Relaxed structures from a DFT study of S on P's site at the antiphase boundary on (110) in GaP (F-43m); after sliding sideways from the ideal structure

They can include metastable forms, forms that only their symmetry keeps from distorting, and reference structures, such as a clean host or a free molecule. Many lattices were held, and may come from another functional. Learned potentials proposed many of the starting structures, and made any amorphous part.

A periodic cell with the fault and a point defect at one site (108 Ga, 107 P and 1 S atoms, charge +1), relaxed in r2SCAN:
216
Lattice="0 10.9329 0 -11.5961 0 0 0 0 34.8195" pbc="T T T"
P -7.732 4.307 0.941
P -3.867 4.307 0.941
P -0.001 4.307 0.941
P -7.732 9.773 0.941
P -3.867 9.773 0.941
P -0.001 9.773 0.941
Ga -9.665 2.942 0.957
Ga -5.799 2.942 0.956
Ga -1.934 2.942 0.956
Ga -9.665 8.409 0.956
Ga -5.799 8.409 0.956
Ga -1.934 8.409 0.956
Ga -7.734 0.21 2.86
Ga -3.869 0.21 2.859
Ga -0.004 0.21 2.86
P -9.667 1.574 2.903
P -5.802 1.574 2.902
P -1.936 1.574 2.902
Ga -7.735 5.676 2.859
Ga -3.869 5.677 2.859
Ga -0.004 5.676 2.859
P -9.667 7.041 2.902
P -5.802 7.041 2.902
P -1.936 7.041 2.902
Ga -9.669 2.959 4.834
Ga -5.803 2.959 4.832
Ga -1.939 2.959 4.832
P -7.736 4.317 4.783
P -3.871 4.318 4.783
P -0.006 4.317 4.783
Ga -9.669 8.426 4.833
Ga -5.804 8.426 4.833
Ga -1.938 8.426 4.833
P -7.737 9.784 4.784
P -3.871 9.784 4.783
P -0.005 9.784 4.784
Ga -7.737 0.09 6.79
Ga -3.872 0.089 6.789
Ga -0.007 0.09 6.79
P -9.67 1.506 6.759
P -5.805 1.506 6.755
P -1.94 1.506 6.755
Ga -7.738 5.556 6.789
Ga -3.873 5.556 6.789
Ga -0.007 5.556 6.789
P -9.671 6.971 6.756
P -5.806 6.972 6.756
P -1.94 6.972 6.756
Ga -7.735 4.009 8.633
Ga -3.872 4.011 8.634
Ga -0.008 4.009 8.633
Ga -7.738 9.475 8.632
Ga -3.872 9.475 8.632
Ga -0.006 9.475 8.632
P -9.67 2.594 8.683
P -5.803 2.592 8.679
P -1.94 2.592 8.679
P -9.67 8.059 8.679
P -5.805 8.059 8.68
P -1.939 8.059 8.68
Ga -9.669 1.133 10.587
Ga -5.8 1.136 10.586
Ga -1.941 1.136 10.586
P -7.736 5.249 10.65
P -0.005 5.249 10.65
Ga -9.668 6.607 10.59
Ga -5.803 6.61 10.592
Ga -1.937 6.609 10.592
P -3.87 5.252 10.651
P -7.735 10.713 10.652
P -3.87 10.707 10.652
P -0.006 10.713 10.652
P -9.667 2.536 12.534
P -5.796 2.523 12.528
P -1.941 2.523 12.528
P -9.667 7.991 12.536
P -5.805 7.989 12.541
P -1.932 7.989 12.541
Ga -7.722 3.889 12.559
Ga -3.869 3.897 12.565
Ga -0.015 3.889 12.56
Ga -7.736 9.358 12.567
Ga -3.868 9.354 12.572
Ga -0.001 9.358 12.567
Ga -9.665 1.109 14.405
Ga -5.789 1.164 14.465
Ga -1.944 1.165 14.466
P -11.588 5.255 14.489
P -7.742 5.255 14.489
P -3.867 5.258 14.498
Ga -9.665 6.636 14.48
Ga -5.797 6.628 14.483
Ga -1.937 6.627 14.483
P -7.722 10.728 14.509
P -3.866 10.722 14.5
P -0.011 10.728 14.509
S -9.664 2.525 16.427
P -5.794 2.509 16.426
P -1.937 2.509 16.427
Ga -7.659 3.942 16.426
Ga -3.866 3.907 16.426
Ga -0.073 3.943 16.426
P -9.663 7.99 16.427
P -5.797 7.99 16.427
P -1.932 7.99 16.427
Ga -7.731 9.351 16.426
Ga -3.865 9.361 16.426
Ga 0.001 9.351 16.426
P -7.719 10.727 18.343
P -0.008 10.727 18.344
Ga -9.661 1.109 18.447
Ga -5.786 1.163 18.386
Ga -1.94 1.164 18.387
P -11.586 5.255 18.363
P -7.739 5.254 18.363
P -3.864 5.257 18.355
Ga -9.662 6.635 18.373
Ga -5.794 6.627 18.37
Ga -1.935 6.627 18.37
P -3.863 10.721 18.353
P -9.66 2.535 20.318
P -5.79 2.522 20.324
P -1.934 2.522 20.324
Ga -7.716 3.888 20.292
Ga -3.862 3.896 20.287
Ga -0.008 3.888 20.293
P -9.659 7.989 20.317
P -5.798 7.988 20.312
P -1.925 7.988 20.312
Ga -11.59 9.357 20.286
Ga -7.729 9.357 20.286
Ga -3.861 9.353 20.281
P -11.591 5.247 22.203
P -7.726 5.247 22.203
P -3.861 5.25 22.202
P -11.592 10.712 22.201
P -7.725 10.712 22.201
P -3.86 10.706 22.201
Ga -9.658 1.132 22.266
Ga -5.79 1.135 22.266
Ga -1.93 1.135 22.266
Ga -9.658 6.606 22.263
Ga -5.794 6.608 22.261
Ga -1.927 6.608 22.261
P -9.658 2.593 24.17
P -5.792 2.59 24.173
P -1.929 2.59 24.173
Ga -11.593 4.008 24.22
Ga -7.724 4.008 24.22
Ga -3.861 4.01 24.219
P -9.658 8.057 24.173
P -5.793 8.058 24.173
P -1.927 8.058 24.173
Ga -11.591 9.474 24.22
Ga -7.726 9.474 24.22
Ga -3.86 9.474 24.221
Ga -11.592 0.089 26.063
Ga -7.725 0.089 26.063
Ga -3.86 0.088 26.064
P -9.659 1.504 26.094
P -5.793 1.505 26.098
P -1.928 1.505 26.098
Ga -11.591 5.555 26.064
Ga -7.726 5.555 26.064
Ga -3.86 5.555 26.063
P -9.659 6.97 26.097
P -5.794 6.971 26.097
P -1.927 6.971 26.097
Ga -9.659 2.958 28.019
Ga -5.794 2.958 28.021
Ga -1.929 2.958 28.021
Ga -9.659 8.424 28.02
Ga -5.794 8.424 28.02
Ga -1.928 8.424 28.02
P -11.592 4.316 28.069
P -7.727 4.316 28.07
P -3.861 4.316 28.07
P -11.592 9.783 28.069
P -7.727 9.783 28.069
P -3.861 9.782 28.07
P -9.66 1.573 29.95
Ga -11.593 0.209 29.993
Ga -7.728 0.209 29.993
Ga -3.862 0.209 29.993
P -5.795 1.573 29.951
P -1.93 1.573 29.951
Ga -11.593 5.675 29.993
Ga -7.728 5.675 29.993
Ga -3.862 5.675 29.993
P -9.66 7.04 29.951
P -5.795 7.04 29.951
P -1.93 7.04 29.951
Ga -9.662 2.942 31.896
Ga -5.796 2.942 31.896
Ga -1.931 2.942 31.896
P -11.594 4.306 31.912
P -7.729 4.306 31.912
P -3.863 4.306 31.912
Ga -9.662 8.408 31.896
Ga -5.796 8.408 31.896
Ga -1.931 8.408 31.896
P -11.594 9.773 31.912
P -7.729 9.773 31.912
P -3.863 9.773 31.912
Ga -7.73 0.209 33.836
Ga -3.865 0.209 33.836
Ga 0.001 0.209 33.836
P -9.663 1.575 33.836
P -5.797 1.575 33.836
P -1.932 1.575 33.836
Ga -7.73 5.675 33.836
Ga -3.864 5.676 33.836
Ga 0.001 5.675 33.836
P -9.663 7.041 33.836
P -5.797 7.041 33.836
P -1.932 7.042 33.836
